Relaxed structures: amorphous Hf55Zr36Si9 oxide

A learned potential made each cell by melting and quenching, and DFT then relaxed it at 0 K.

A cell of the glass, with its volume free (Hf18O66Si3Zr12), relaxed in r2SCAN+rVV10:
99
Lattice="10.6789 0 0 0 10.6789 0 0 0 10.6789" pbc="T T T"
O 3.483 10.036 0.186
Zr 2.728 3.223 0.339
O 0.437 9.943 0.375
O 7.156 4.075 0.475
Hf 0.598 6.144 0.618
O 4.625 3.887 0.742
O 4.724 7.134 0.673
Zr 9.66 2.724 0.797
O 0.964 2.176 1
O 7.9 1.629 1.125
Zr 8.265 7.753 1.133
O 1.978 8.027 1.108
Hf 5.79 5.474 1.157
O 10.291 4.535 1.259
O 7.073 9.464 1.298
O 3.937 1.493 1.528
Hf 5.993 2.438 1.499
O 10.208 7.611 1.54
Si 3.595 10.604 1.703
Hf 3.565 7.637 2.245
O 7.2 6.466 2.266
O 1.955 6.03 2.44
O 2.128 10.399 2.416
O 2.603 3.548 2.507
Zr 0.278 9.345 2.466
O 4.551 9.552 2.478
O 4.401 5.722 2.862
Zr 1.621 1.71 3.029
O 6.279 4.005 3.003
O 8.728 8.935 3.036
O 10.485 0.548 3.156
O 6.24 1.204 3.199
Si 2.928 4.953 3.188
Zr 6.634 9.766 3.377
O 8.758 2.539 3.75
O 3.26 1.439 4.042
O 5.822 7.952 4.059
O 0.395 8.132 4.067
Hf 6.519 5.994 4.2
O 3.051 7.701 4.19
Hf 6.944 2.676 4.519
O 0.766 2.429 4.708
O 2.691 4.893 4.785
O 0.224 5.163 4.911
O 8.294 6.766 4.856
O 7.865 10.04 5.043
Hf 9.738 1.406 5.077
Zr 1.438 6.764 5.184
Hf 9.296 8.583 5.166
O 5.406 10.155 5.236
O 7.28 4.518 5.482
O 10.587 10.173 5.587
Hf 4.065 1.007 5.735
O 5.216 2.775 5.744
O 5.205 6.071 5.734
Zr 4.342 8.271 5.685
Hf 9.245 5.299 6.001
O 2.924 9.885 5.967
O 7.824 1.583 6.101
Zr 1.599 3.682 6.19
O 9.626 3.4 6.45
O 10.446 7.28 6.471
O 2.375 1.741 6.7
O 2.75 7.147 6.718
Hf 5.421 4.466 6.948
Hf 6.853 10.122 6.893
Hf 1.317 0.024 6.995
O 8.449 8.774 7.184
O 10.416 1.307 7.283
O 3.391 4.24 7.25
O 5.656 8.397 7.3
O 5.168 0.625 7.501
O 1.006 5.087 7.46
O 8.541 5.993 7.796
Hf 8.75 2.218 7.946
O 7.066 3.712 8.113
O 7.665 0.535 8.411
Hf 2.702 5.85 8.35
Zr 9.666 7.58 8.398
O 4.975 5.736 8.542
O 0.186 9.58 8.546
O 2.579 10.313 8.561
O 3.412 7.674 9.192
Zr 4.299 0.575 9.264
Hf 5.381 7.661 9.266
O 0.89 7.176 9.364
O 3.229 2.23 9.459
Hf 7.947 4.943 9.498
O 9.342 3.467 9.559
O 5.87 9.609 9.578
Zr 1.98 8.898 9.878
Si 10.089 10.184 9.853
O 9.497 0.983 9.957
O 8.844 9.1 10.017
O 9.363 6.381 10.224
O 2.134 5.025 10.271
O 6.9 6.643 10.291
Hf 7.35 0.12 10.414
O 5.815 1.409 10.422

A cell of the glass, with its volume free (Hf18O66Si3Zr12), relaxed in r2SCAN+rVV10:
99
Lattice="10.6997 0 0 0 10.6997 0 0 0 10.6997" pbc="T T T"
O 8.805 6.698 0.014
O 6.289 6.417 0.103
Zr 3.939 2.226 0.307
O 5.541 8.75 0.363
O 8.174 9.152 0.41
O 3.122 6.943 0.71
O 0.449 7.341 0.653
O 9.916 1.836 0.798
Si 5.295 10.246 0.915
O 9.473 4.339 0.974
O -0.001 9.798 0.998
O 1.326 4.923 1.225
Zr 8.65 0.297 1.306
Hf 7.529 5.159 1.259
O 2.091 1.717 1.451
Hf 0.601 3.071 1.503
Hf 4.882 6.975 1.496
Hf 9.41 8.011 1.652
O 6.491 0.216 1.787
O 5.426 5.038 1.769
Hf 1.851 10.311 1.938
O 4.064 10.41 1.996
O 4.679 2.365 2.226
Zr 1.874 6.656 2.254
O 7.935 6.81 2.496
O 8.844 9.565 2.831
O 7.304 3.923 2.878
O 2.487 8.581 2.909
O 8.638 1.424 3.017
O 3.64 6.197 3.22
O 10.616 7.389 3.218
O 5.634 7.777 3.261
Zr 4.978 4.027 3.448
O 0.125 3.255 3.482
O 0.702 0.019 3.588
Hf 5.099 0.63 3.636
Hf 8.798 3.24 3.981
O 1.265 5.668 4.334
O 9.186 5.484 4.365
Hf 7.138 6.92 4.4
Si 10.518 6.389 4.504
O 3.22 0.953 4.553
O 3.268 3.67 4.598
Zr 3.884 7.866 4.577
Zr 8.796 10.617 4.568
O 5.536 2.37 4.675
O 6.788 0.249 4.769
O 5.856 5.37 4.788
O 4.688 9.668 4.862
Zr 1.329 3.693 5.215
O 7.926 8.666 5.2
O 8.847 1.772 5.449
Zr 1.491 10.673 5.403
O 2.206 8.644 5.635
O 7.684 3.804 5.666
O 0.814 1.818 5.936
O 5.581 7.551 5.91
O 10.577 7.197 5.969
Hf 3.828 2.201 6.162
O 10.134 9.97 6.18
Zr 6.913 1.978 6.314
O 10.692 4.515 6.466
O 3.347 6.302 6.528
O 8.048 6.419 6.481
Hf 5.965 9.59 6.589
Hf 5.233 5.586 6.712
O 5.251 0.91 6.895
O 5.164 3.596 6.856
Hf 8.943 8.217 6.872
Zr 8.832 4.662 7.045
O 7.714 0.013 7.089
O 2.412 3.395 7.091
Hf 1.715 7.276 7.06
O 2.643 0.69 7.178
O 7.195 8.339 7.987
O 9.833 2.235 8.074
O 4.745 9.343 8.101
Hf 9.361 0.261 8.242
Hf 1.234 2.167 8.2
O 7.33 2.973 8.209
O 2.115 8.79 8.282
O 6.293 5.375 8.415
O 9.645 8.904 8.699
O 0.708 6.741 8.793
O 0.608 0.212 8.869
Hf 3.306 10.416 8.867
O 9.244 4.821 8.993
Si 6.265 3.895 9.119
O 2.747 1.702 9.487
O 4.835 3.451 9.717
Zr 0.744 8.847 9.824
O 8.37 0.847 9.882
Zr 9.057 2.893 9.91
O 0.564 3.462 9.904
Hf 7.241 7.9 9.93
O 4.853 0.5 10.349
Hf 10.664 5.554 10.293
O 7.208 3.76 10.488
O 2.395 9.779 10.655

A cell of the glass, with its volume free (Hf19O68Si3Zr12), relaxed in r2SCAN+rVV10:
102
Lattice="10.7401 0 0 0 10.7401 0 0 0 10.7401" pbc="T T T"
O 2.22 1.166 0.013
Hf 5.719 0.785 0.18
Hf 8.592 9.047 0.22
O 1.583 9.42 0.187
Zr 4.148 5.808 0.401
O 4.133 9.89 0.374
O 10.171 7.757 0.528
Hf 0.421 0.501 0.719
O 6.161 4.875 0.801
O 6.661 9.687 0.762
Zr 2.695 2.885 0.986
Zr 10.113 3.866 0.993
O 5.12 7.559 1.03
O 2.53 7.143 1.131
O 4.611 2.065 1.17
O 8.622 5.464 1.284
O 9.234 0.294 1.787
O 0.717 2.408 1.876
O 3.178 4.751 1.857
O 8.083 8.15 2.038
Zr 2.817 9.122 2.008
O 6.659 1.081 2.121
O 8.504 2.927 2.18
O 0.291 5.387 2.18
Hf 9.776 7.021 2.439
Hf 6.14 8.47 2.484
Si 8.217 1.316 2.584
Hf 7.125 4.704 2.594
O 1.234 10.614 2.575
O 0.955 8.008 2.756
O 3.049 2.179 3.042
O 4.634 9.958 2.983
O 6.122 6.396 3.09
Hf 5.018 1.771 3.246
Hf 2.053 6.01 3.153
O 3.577 7.573 3.435
O 5.945 3.464 3.664
O 8.631 5.753 3.768
Zr 1.161 1.936 3.879
O 8.117 1.02 4.174
O 1.341 4.105 4.199
O 9.392 8.302 4.152
Zr 0.411 9.303 4.275
O 10.092 2.748 4.452
O 6.21 8.461 4.533
O 3.485 5.141 4.616
O 0.669 6.487 4.714
Zr 4.86 6.52 4.744
O 2.463 9.796 4.684
Zr 10.082 4.737 4.915
O 0.094 0.486 5.076
O 4.9 0.922 5.083
Hf 4.437 9.635 5.116
Zr 7.985 7.283 5.31
O 2.1 2.095 5.784
O 8.332 3.816 5.784
O 6.508 5.856 5.76
Hf 8.872 1.82 5.851
Hf 2.311 4.213 6.031
O 4.306 7.853 6.177
O 9.392 6.26 6.274
O 0.584 8.995 6.3
Hf 1.615 0.175 6.53
O 0.407 4.507 6.677
O 6.219 10.026 6.74
O 6.977 1.997 6.76
Hf 6.55 4.047 6.764
O 2.249 6.236 6.79
Zr 0.456 7.041 6.9
O 8.171 8.303 7.005
O 3.534 10.508 6.95
Zr 5.218 0.999 7.22
O 8.745 0.14 7.267
O 4.771 2.933 7.535
O 4.358 5.161 7.459
Si 7.619 9.709 7.481
O 9.836 2.456 7.768
Hf 3.67 7.09 8.006
O 2.303 3.626 8.087
O 1.336 0.385 8.415
Si 3.853 3.934 8.471
O 7.118 4.564 8.464
O 1.915 8.318 8.558
Zr 0.206 4.031 8.727
O 4.36 8.867 8.731
O 0.197 6.223 8.813
Hf 8.971 1.21 9.127
O 7.306 9.745 9.104
O 4.614 0.782 9.177
O 5.354 6.547 9.423
Hf 2.892 10.265 9.398
O 2.804 6.154 9.633
O 9.285 4.403 9.895
O 7.255 1.63 9.982
Hf 5.752 8.437 10.02
O 9.846 10.319 10.046
O 4.033 3.884 10.066
O 7.682 7.465 10.084
Hf 7.521 5.478 10.157
Hf 1.233 7.389 10.221
O 10.183 2.072 10.465
O 1.139 4.041 10.594

A cell of the glass, with its volume free (Hf18O66Si3Zr12), relaxed in r2SCAN+rVV10:
99
Lattice="10.5968 0 0 0 10.5968 0 0 0 10.5968" pbc="T T T"
Hf 7.616 2.304 0.133
O 2.669 8.517 0.138
Zr 6.996 9.527 0.059
O 6.045 0.863 0.3
O 3.104 0.979 0.312
Zr 10.061 4.859 0.261
O 7.753 7.394 0.293
O 0.696 1.532 0.632
Hf 6.581 5.649 0.555
O 3.563 3.825 0.732
O 8.372 0.509 0.81
Hf 1.559 10.231 0.859
O 6.579 3.51 1.381
O 0.933 3.972 1.403
O 9.099 2.928 1.489
O 10.465 6.422 1.539
Zr 3.917 7.606 1.488
O 5.517 9.136 1.546
Hf 4.554 0.581 1.606
O 10.399 9.353 1.595
O 8.164 5.461 2.017
Si 9.143 10.295 1.967
O 5.314 5.918 2.068
O 3.115 9.667 2.092
O 2.749 6.085 2.173
O 7.911 9.265 2.351
Hf 0.362 2.29 2.52
Hf 4.133 4.302 2.552
Hf 8.914 7.358 2.648
O 4.458 2.218 2.788
O 1.559 0.726 2.933
Zr 1.029 5.516 3.008
O 9.528 0.763 3.122
Hf 7.882 3.711 3.058
O 2.253 3.748 3.557
O 10.076 3.895 3.632
O 4.118 8.043 3.63
O 4.904 0.069 3.737
O 7.168 7.094 3.705
Zr 6.043 8.779 3.781
O 5.902 3.908 3.863
O 10.017 6.483 4.07
Zr 2.77 10.041 4.102
O 7.483 1.843 4.279
O 9.317 8.868 4.373
O 1.652 8.457 4.535
Hf 5.484 1.865 4.627
O 4.134 5.522 4.608
O 1.683 6.005 4.936
Hf 8.745 0.164 4.995
O 7.974 4.713 4.972
Zr 6.149 5.712 5.011
O 6.951 9.809 5.291
O 10.249 2.039 5.367
O 2.283 1.119 5.48
Hf 2.745 4.207 5.506
Hf 3.279 7.333 5.571
O 5.558 7.648 5.631
Zr 10.585 7.816 5.625
Hf 9.832 4.217 5.652
O 4.156 2.86 5.825
O 3.649 9.376 5.858
O 0.042 10.269 6.019
Si 0.782 1.139 6.103
O 5.31 0.823 6.511
O 1.074 3.9 6.601
O 10.095 5.953 6.712
O 5.684 5.021 6.885
O 8.417 0.686 6.985
O 3.056 5.523 7.032
Zr 5.478 9.395 7.001
O 1.567 7.707 7.149
O 8.686 3.392 7.195
Zr 3.468 1.359 7.353
O 9.514 8.551 7.375
O 1.084 1.231 7.693
O 4.267 7.723 7.729
Si 8.311 1.971 7.923
Hf 1.124 5.559 7.995
Hf 7.131 4.511 8.134
O 7.375 6.451 8.181
O 3.748 10.202 8.32
Zr 10.089 10.361 8.322
O 3.254 2.802 8.647
Zr 4.379 5.907 8.65
O 6.922 2.393 8.656
Hf 2.606 8.537 8.748
O 6.473 9.271 8.764
Hf 8.776 7.54 8.948
O 9.238 1.581 9.185
O 2.525 6.398 9.291
O 0.8 4.097 9.423
O 10.289 6.366 9.394
O 1.05 9.776 9.405
O 5.715 4.633 9.554
O 8.911 9.417 9.705
O 8.215 4.384 10.009
Hf 2.202 2.839 10.369
O 5.026 6.951 10.381

A cell of the glass, with its volume free (Hf18O66Si3Zr12), relaxed in r2SCAN+rVV10:
99
Lattice="10.7126 0 0 0 10.7126 0 0 0 10.7126" pbc="T T T"
O 6.469 9.988 0.091
Si 0.762 3.187 0.174
O 8.832 0.155 0.306
Hf 5.47 8.274 0.341
O 7.174 4.459 0.668
Hf 9.02 5.31 0.7
O 2.258 0.359 0.768
O 1.995 3.991 0.835
O 0.376 9.226 0.756
O 4.631 6.155 0.857
O 1.735 7.085 0.851
O 7.155 7.449 1.132
O 0.058 2.088 1.201
Si 0.192 7.61 1.273
Hf 2.434 9.181 1.52
Hf 4.046 1.468 1.842
O 5.17 3.043 1.834
Hf 7.495 10.674 1.765
O 4.341 8.388 2.094
O 9.775 6.696 2.195
O 5.532 0.211 2.474
O 7.97 1.742 2.474
O 9.1 4.068 2.455
Zr 6.879 3.611 2.569
O 8.637 9.394 2.709
O 0.872 8.262 2.885
O 6.674 5.63 3.021
Hf 9.939 2.304 3.091
Hf 4.724 6.467 3.069
Zr 7.925 7.313 3.105
O 3.099 10.406 3.132
O 2.574 5.992 3.174
O 0.422 0.507 3.279
O 3.037 2.34 3.413
O 6.162 7.952 3.803
Zr 4.95 9.589 4.023
O 0.735 2.948 4.225
O 4.409 4.788 4.202
Hf 2.38 4.217 4.275
Zr 10.033 9.773 4.292
O 6.296 2.914 4.388
Zr 2.007 0.931 4.489
Hf 1.907 7.403 4.509
O 3.818 7.849 4.498
O 9.152 1.105 4.762
O 8.843 8.102 4.827
O 6.768 10.296 4.857
O 1.304 9.449 5.037
Hf 7.054 1.51 5.537
O 1.328 5.655 5.469
O 4.144 0.121 5.611
O 7.045 5.098 5.699
Zr 5.304 4.209 5.935
O 2.948 3.447 6.052
O 9.873 9.858 6.394
O 1.221 0.936 6.461
Zr 7.743 8.933 6.465
O 8.296 2.869 6.558
O 2.259 7.703 6.594
O 5.532 8.895 6.742
O 5.6 2.302 6.77
O 4.381 5.821 6.809
Zr 9.772 1.428 6.89
O 7.718 0.354 7.137
O 7.898 7.043 7.142
Si 4.672 10.295 7.074
O 0.005 3.103 7.248
Zr 1.176 9.467 7.168
Hf 8.137 4.816 7.271
Hf 1.216 6.099 7.516
Hf 1.876 2.823 7.683
O 9.991 5.661 7.67
Hf 4.156 7.471 7.684
O 3.338 9.62 7.775
O 0.264 7.913 8.076
O 3.403 1.631 8.176
O 6.343 4.336 8.187
O 5.415 0.177 8.414
O 8.178 9.022 8.597
O 1.895 4.578 8.689
O 9.641 0.822 8.821
Hf 9.18 7.314 8.774
Zr 5.281 2.474 8.861
O 2.729 6.845 8.955
O 1.287 10.339 9.035
Hf 7.648 0.206 9.246
O 5.506 7.241 9.28
O 8.1 5.707 9.467
Hf 3.202 0.167 9.584
O 7.002 2.028 9.638
O 1.209 2.15 9.71
O 4.411 4.232 9.778
Hf 6.084 5.357 9.983
Zr 0.087 0.38 10.524
O 10.308 4.212 10.48
Zr 2.87 5.526 10.526
O 3.643 9.114 10.515
O 4.386 1.475 10.571
O 10.015 7.049 10.625

A cell of the glass, with its volume free (Hf19O68Si3Zr12), relaxed in r2SCAN+rVV10:
102
Lattice="10.794 0 0 0 10.794 0 0 0 10.794" pbc="T T T"
O 2.929 9.394 0.09
O 8.087 9.913 0.156
Hf 1.952 0.554 0.393
O 6.728 4.308 0.516
Zr 6.955 8.221 0.569
O 0.409 9.728 0.602
O 8.17 6.529 0.961
O 0.042 6.556 0.992
Hf 5.728 2.514 1.062
Zr 3.007 4.544 1.091
Zr 1.56 8.01 1.272
O 5.206 9.621 1.336
Zr 9.462 0.027 1.394
O 0.473 1.382 1.699
Hf 10.228 3.367 1.677
O 5.886 7.004 1.827
O 2.737 6.48 1.855
O 8.765 2.018 2.075
O 2.979 0.374 2.197
O 3.825 2.899 2.222
Hf 6.983 5.315 2.228
O 1.366 3.823 2.277
O 8.431 8.609 2.279
Hf 9.499 6.88 2.445
O 5.728 1.129 2.622
O 9.123 4.812 2.582
O 4.673 5.097 2.734
O 6.595 3.382 2.911
Zr 2.006 1.926 3.103
Zr 4.284 7.064 3.145
O 0.351 8.063 3.064
O 2.762 8.742 3.086
Hf 4.601 10.354 3.261
O 8.478 10.724 3.254
O 5.564 8.595 3.715
Zr 7.49 1.593 3.777
O 7.921 6.736 3.869
Si 1.348 8.995 4.002
O 0.841 10.524 3.976
Hf 4.776 3.445 4.079
Hf 7.607 9.057 4.196
O 3.433 1.926 4.612
O 0.737 2.135 4.634
O 6.361 10.707 4.711
O 5.942 5.131 4.957
O 3.691 10.246 5.137
O 3.867 6.997 5.181
O 9.341 9.396 5.276
O 6.062 2.385 5.39
O 8.689 1.472 5.457
O 3.497 4.204 5.518
O 1.493 8.452 5.488
Zr 10.422 0.476 5.589
Hf 7.71 5.9 5.728
O 8.4 4.125 5.899
O 0.763 4.484 5.895
Hf 1.927 2.854 6.178
O 7.39 8.026 6.153
Hf 5.063 0.667 6.292
Hf 4.618 5.56 6.45
O 9.716 6.495 6.393
Hf 3.321 8.647 6.358
O 0.447 1.627 7.021
Hf 7.563 2.678 6.961
Si 0.049 5.39 6.983
Hf 9.285 8.458 7.113
O 5.055 9.575 7.089
O 3.65 1.751 7.304
O 6.448 6.074 7.381
O 10.567 9.954 7.426
O 6.55 0.948 7.632
O 4.278 7.23 7.659
O 1.207 6.164 7.88
Hf 6.229 8.192 7.991
O 2.372 8.803 8.104
O 8.92 1.917 8.218
O 1.726 3.278 8.221
O 10.093 4.624 8.238
O 6.537 3.649 8.35
O 4.03 4.696 8.269
O 7.877 9.377 8.275
O 10.079 7.749 8.91
Zr 10.763 2.317 8.996
Hf 3.404 2.702 9.08
Zr 2.929 6.552 9.084
Hf 0.764 9.302 9.088
O 1.185 0.506 9.309
Zr 7.828 0.473 9.323
Zr 5.899 5.099 9.545
O 6.756 7.031 9.671
O 5.527 9.256 9.73
Hf 0.032 5.853 9.807
O 1.45 7.54 10.096
O 1.878 5.095 10.247
O 4.028 0.765 10.376
O 9.609 1.056 10.382
O 4.272 6.149 10.466
O 6.653 1.422 10.573
O 4.502 3.587 10.576
O 10.264 3.893 10.603
O 2.118 2.509 10.693
Si 4.467 9.997 10.708
